Relaxed structures: Cmc21 HfGeTe4(010) on Cmce Bi2TeO6(010)

2 cells of HfGeTe4(010) on 3 of Bi2TeO6(010), with [100] along [10-1]; the film is strained by +3.2% and −4.6% in the plane and +1.0% along its normal. The learned potential PET-MAD placed the film on the substrate, for up to three pairs of terminations. DFT then relaxed up to 6 Å on each side of the interface, with the rest of the substrate held and the rest of the film rigid, and the same atoms of each slab alone.

The interface (36 Bi, 12 Ge, 12 Hf, 108 O and 66 Te atoms), relaxed in r2SCAN+rVV10:
234
Lattice="5.362 5.3732 0 -10.7241 5.3732 0 0 0 64" pbc="T T F"
O -1.409 1.718 6.896
O -9.453 6.346 6.898
O -4.091 6.346 6.898
O 1.271 6.346 6.898
O -6.771 7.091 6.896
O -1.409 7.091 6.896
Bi -7.817 5.683 7.947
Bi -2.455 5.683 7.947
Bi 2.907 5.683 7.947
Bi 0.225 2.377 7.955
Bi -5.137 7.751 7.955
Bi 0.225 7.751 7.955
O -0.152 0.562 9.22
O -2.833 2.119 9.223
O -5.514 5.935 9.22
O -0.152 5.935 9.22
O -8.195 7.492 9.223
O -2.833 7.492 9.223
O -6.497 3.772 10.539
O -1.135 3.772 10.539
O -3.817 4.286 10.538
O 1.545 4.286 10.538
O -6.497 9.145 10.539
O -3.817 9.659 10.538
Te -2.719 2.679 11.03
Te 2.643 2.679 11.03
Te -5.399 5.378 11.029
Te -0.037 5.378 11.029
Te 5.325 5.378 11.029
Te -2.719 8.053 11.03
O -1.618 1.099 11.496
O 1.063 1.587 11.493
O -6.98 6.473 11.496
O -1.618 6.473 11.496
O -4.3 6.96 11.493
O 1.063 6.96 11.493
O -2.681 3.08 12.866
O 2.681 3.08 12.866
O -5.362 4.98 12.866
O 0 4.98 12.866
O -2.681 8.453 12.866
O -5.362 10.353 12.866
Bi -5.362 2.739 13.88
Bi 0 2.739 13.88
Bi -8.043 5.321 13.88
Bi -2.681 5.321 13.88
Bi 2.681 5.321 13.88
Bi -5.362 8.112 13.88
O -6.703 4.03 15.148
O -4.021 4.03 15.148
O -1.34 4.03 15.148
O 1.341 4.03 15.148
O 4.022 4.03 15.148
O -4.022 9.403 15.148
O -1.34 1.343 15.187
O 1.34 1.343 15.187
O -6.702 6.717 15.187
O -4.021 6.717 15.187
O -1.341 6.717 15.187
O 1.341 6.717 15.187
Bi 0 0.052 16.454
Bi -2.681 2.635 16.454
Bi -5.362 5.425 16.454
Bi 0 5.425 16.454
Bi -8.043 8.008 16.454
Bi -2.681 8.008 16.454
O 0 2.293 17.468
O -8.043 5.766 17.468
O -2.681 5.766 17.468
O 2.681 5.766 17.468
O -5.362 7.667 17.468
O 0 7.667 17.468
O -6.702 4.03 18.849
O -4.021 4.03 18.849
O -1.34 4.03 18.849
O 1.341 4.03 18.849
O 4.022 4.03 18.849
O -4.022 9.403 18.849
Te -5.362 2.687 19.29
Te 0 2.687 19.29
Te -8.043 5.373 19.29
Te -2.681 5.373 19.29
Te 2.681 5.373 19.29
Te -5.362 8.06 19.29
O -1.34 1.343 19.732
O 1.341 1.343 19.732
O -6.703 6.717 19.732
O -4.021 6.717 19.732
O -1.341 6.717 19.732
O 1.341 6.717 19.732
O -5.362 3.08 21.112
O 0 3.08 21.112
O -8.043 4.98 21.112
O -2.681 4.98 21.112
O 2.681 4.98 21.112
O -5.362 8.453 21.112
Bi -2.681 2.739 22.126
Bi 2.681 2.739 22.126
Bi -5.362 5.321 22.126
Bi 0 5.321 22.126
Bi -2.681 8.112 22.126
Bi -5.362 10.695 22.126
O -1.34 1.343 23.432
O 1.34 1.343 23.432
O -6.703 4.03 23.394
O -4.021 4.03 23.394
O -1.34 4.03 23.394
O 1.341 4.03 23.394
O 4.022 4.03 23.394
O -6.702 6.717 23.432
O -4.021 6.717 23.432
O -1.341 6.717 23.432
O 1.341 6.717 23.432
O -4.022 9.403 23.394
Bi 0 2.635 24.7
Bi -8.043 5.425 24.7
Bi -2.681 5.425 24.7
Bi 2.681 5.425 24.7
Bi -5.362 8.008 24.7
Bi 0 8.008 24.7
O 0 0.393 25.714
O -2.681 2.293 25.714
O -5.362 5.766 25.714
O 0 5.766 25.714
O -8.043 7.667 25.714
O -2.681 7.667 25.714
O -4.274 3.802 27.109
O -6.976 4.272 27.132
O -1.577 4.252 27.094
O -4.303 9.146 27.147
O 1.054 3.786 27.165
O 3.735 4.274 27.153
Te -2.732 2.685 27.52
Te -0.047 5.393 27.541
Te 5.328 5.364 27.549
Te -2.707 8.054 27.545
Te 2.632 2.667 27.557
Te -5.388 5.388 27.551
O -1.137 1.599 27.982
O -9.17 6.426 27.981
O -3.8 6.468 27.983
O 1.56 6.456 27.955
O -6.497 6.979 27.985
O -1.12 6.985 28.009
O -2.649 3.239 29.311
O -5.475 4.858 29.34
O 2.524 3.102 29.392
O -0.075 4.974 29.404
O -2.837 8.508 29.382
O -5.525 10.282 29.392
Bi -0.46 3.057 30.412
Bi 2.626 5.022 30.479
Bi -5.332 8.422 30.584
Bi -7.705 4.805 30.684
Bi -3.958 4.013 30.944
O 1.091 7.298 31.059
Bi -0.916 6.818 31.279
O -1.834 4.088 31.584
O -6.331 3.578 31.654
O 1.081 4.046 31.699
O 3.952 4 31.698
O -3.871 9.279 31.751
Te -1.681 1.787 33.274
Te 0.433 5.009 33.463
Te 2.443 2.85 34.726
Te 5.18 5.456 34.764
Te -2.569 5.14 34.973
Te 0.167 7.873 34.975
Hf -0.294 3.011 35.52
Hf 2.357 5.639 35.517
Te -7.652 4.914 36.633
Te -4.971 7.599 36.636
Ge -4.114 4.069 36.845
Ge -1.481 6.785 36.771
Ge 1.243 1.409 37.404
Ge 3.889 4.054 37.422
Te -2.249 2.232 37.573
Te 0.392 4.963 37.583
Hf -5.708 5.645 38.675
Hf -3.016 8.328 38.671
Te -7.86 7.803 39.244
Te -5.179 10.49 39.244
Te -5.559 2.806 39.549
Te -2.878 5.493 39.549
Te -7.249 4.52 40.876
Te -4.568 7.206 40.876
Te -0.544 3.177 41.507
Te 2.137 5.863 41.507
Te 1.134 1.449 42.834
Te 3.815 4.135 42.834
Te -3.836 3.782 43.142
Te -1.155 6.469 43.142
Hf -1.675 1.619 43.714
Hf 1.006 4.306 43.714
Te -6.321 6.28 44.818
Te -3.64 8.967 44.818
Ge -2.812 5.431 44.941
Ge -0.131 8.118 44.941
Ge 2.545 2.733 45.623
Ge 5.226 5.42 45.623
Te -0.959 3.593 45.746
Te 1.722 6.28 45.746
Hf -7.034 4.307 46.848
Hf -4.353 6.994 46.848
Te -9.2 6.46 47.423
Te -6.519 9.147 47.423
Te -4.218 4.15 47.728
Te -1.537 6.836 47.728
Te -5.909 5.863 49.056
Te -3.228 8.55 49.056
Te -1.885 1.833 49.686
Te 0.796 4.52 49.686
Te -0.207 0.105 51.013
Te 2.474 2.792 51.013
Te -2.495 5.125 51.322
Te 0.186 7.812 51.322
Hf -0.335 2.962 51.893
Hf 2.346 5.649 51.893
Te -7.673 4.94 52.941
Te -4.992 7.627 52.941
Ge -4.151 4.098 53.113
Ge -1.47 6.784 53.113
Ge 1.203 1.408 53.78
Ge 3.884 4.095 53.78
Te -2.311 2.256 53.926
Te 0.37 4.942 53.926
Hf -5.69 5.64 54.973
Hf -3.009 8.326 54.973
Te -7.874 7.818 55.579
Te -5.193 10.505 55.579
Te -5.565 2.824 55.91
Te -2.884 5.511 55.91
Te -7.297 4.569 57.146
Te -4.616 7.255 57.146

The strained slab of Cmc21 HfGeTe4(010) alone (12 Ge, 12 Hf and 48 Te atoms), relaxed in r2SCAN+rVV10:
72
Lattice="5.362 5.3732 0 -10.7241 5.3732 0 0 0 38.4" pbc="T T F"
Te -1.913 1.853 7.326
Te 0.768 4.539 7.325
Te -0.183 0.118 8.549
Te 2.499 2.804 8.549
Te -2.475 5.087 8.892
Te 0.206 7.774 8.892
Hf -0.301 2.92 9.501
Hf 2.38 5.606 9.501
Te -7.633 4.893 10.548
Te -4.952 7.58 10.548
Ge -4.126 4.054 10.693
Ge -1.445 6.741 10.693
Ge 1.244 1.365 11.363
Ge 3.925 4.051 11.363
Te -2.277 2.216 11.533
Te 0.405 4.902 11.534
Hf -5.666 5.604 12.584
Hf -2.985 8.29 12.584
Te -7.832 7.773 13.161
Te -5.151 10.46 13.161
Te -5.531 2.776 13.466
Te -2.85 5.463 13.466
Te -7.222 4.49 14.793
Te -4.541 7.176 14.793
Te -0.517 3.147 15.424
Te 2.165 5.833 15.424
Te 1.161 1.419 16.751
Te 3.842 4.105 16.751
Te -3.808 3.752 17.059
Te -1.127 6.439 17.059
Hf -1.648 1.589 17.631
Hf 1.033 4.276 17.631
Te -6.294 6.25 18.735
Te -3.613 8.937 18.735
Ge -2.784 5.401 18.858
Ge -0.103 8.088 18.858
Ge 2.572 2.704 19.54
Ge 5.253 5.39 19.54
Te -0.932 3.563 19.663
Te 1.749 6.25 19.663
Hf -7.006 4.277 20.765
Hf -4.325 6.964 20.765
Te -9.173 6.43 21.34
Te -6.492 9.117 21.34
Te -4.191 4.12 21.645
Te -1.51 6.806 21.645
Te -5.881 5.833 22.973
Te -3.2 8.52 22.973
Te -1.857 1.803 23.603
Te 0.824 4.49 23.603
Te 2.502 2.762 24.93
Te 5.183 5.449 24.93
Te -2.468 5.096 25.239
Te 0.213 7.782 25.239
Hf -0.307 2.932 25.81
Hf 2.374 5.619 25.81
Te -7.646 4.91 26.858
Te -4.965 7.597 26.858
Ge -4.123 4.068 27.03
Ge -1.442 6.755 27.03
Ge 1.23 1.378 27.697
Ge 3.911 4.065 27.697
Te -2.284 2.226 27.843
Te 0.397 4.912 27.843
Hf -5.663 5.61 28.89
Hf -2.982 8.296 28.89
Te -7.847 7.788 29.496
Te -5.166 10.475 29.496
Te -5.537 2.794 29.827
Te -2.856 5.481 29.827
Te -7.269 4.538 31.063
Te -4.588 7.225 31.063
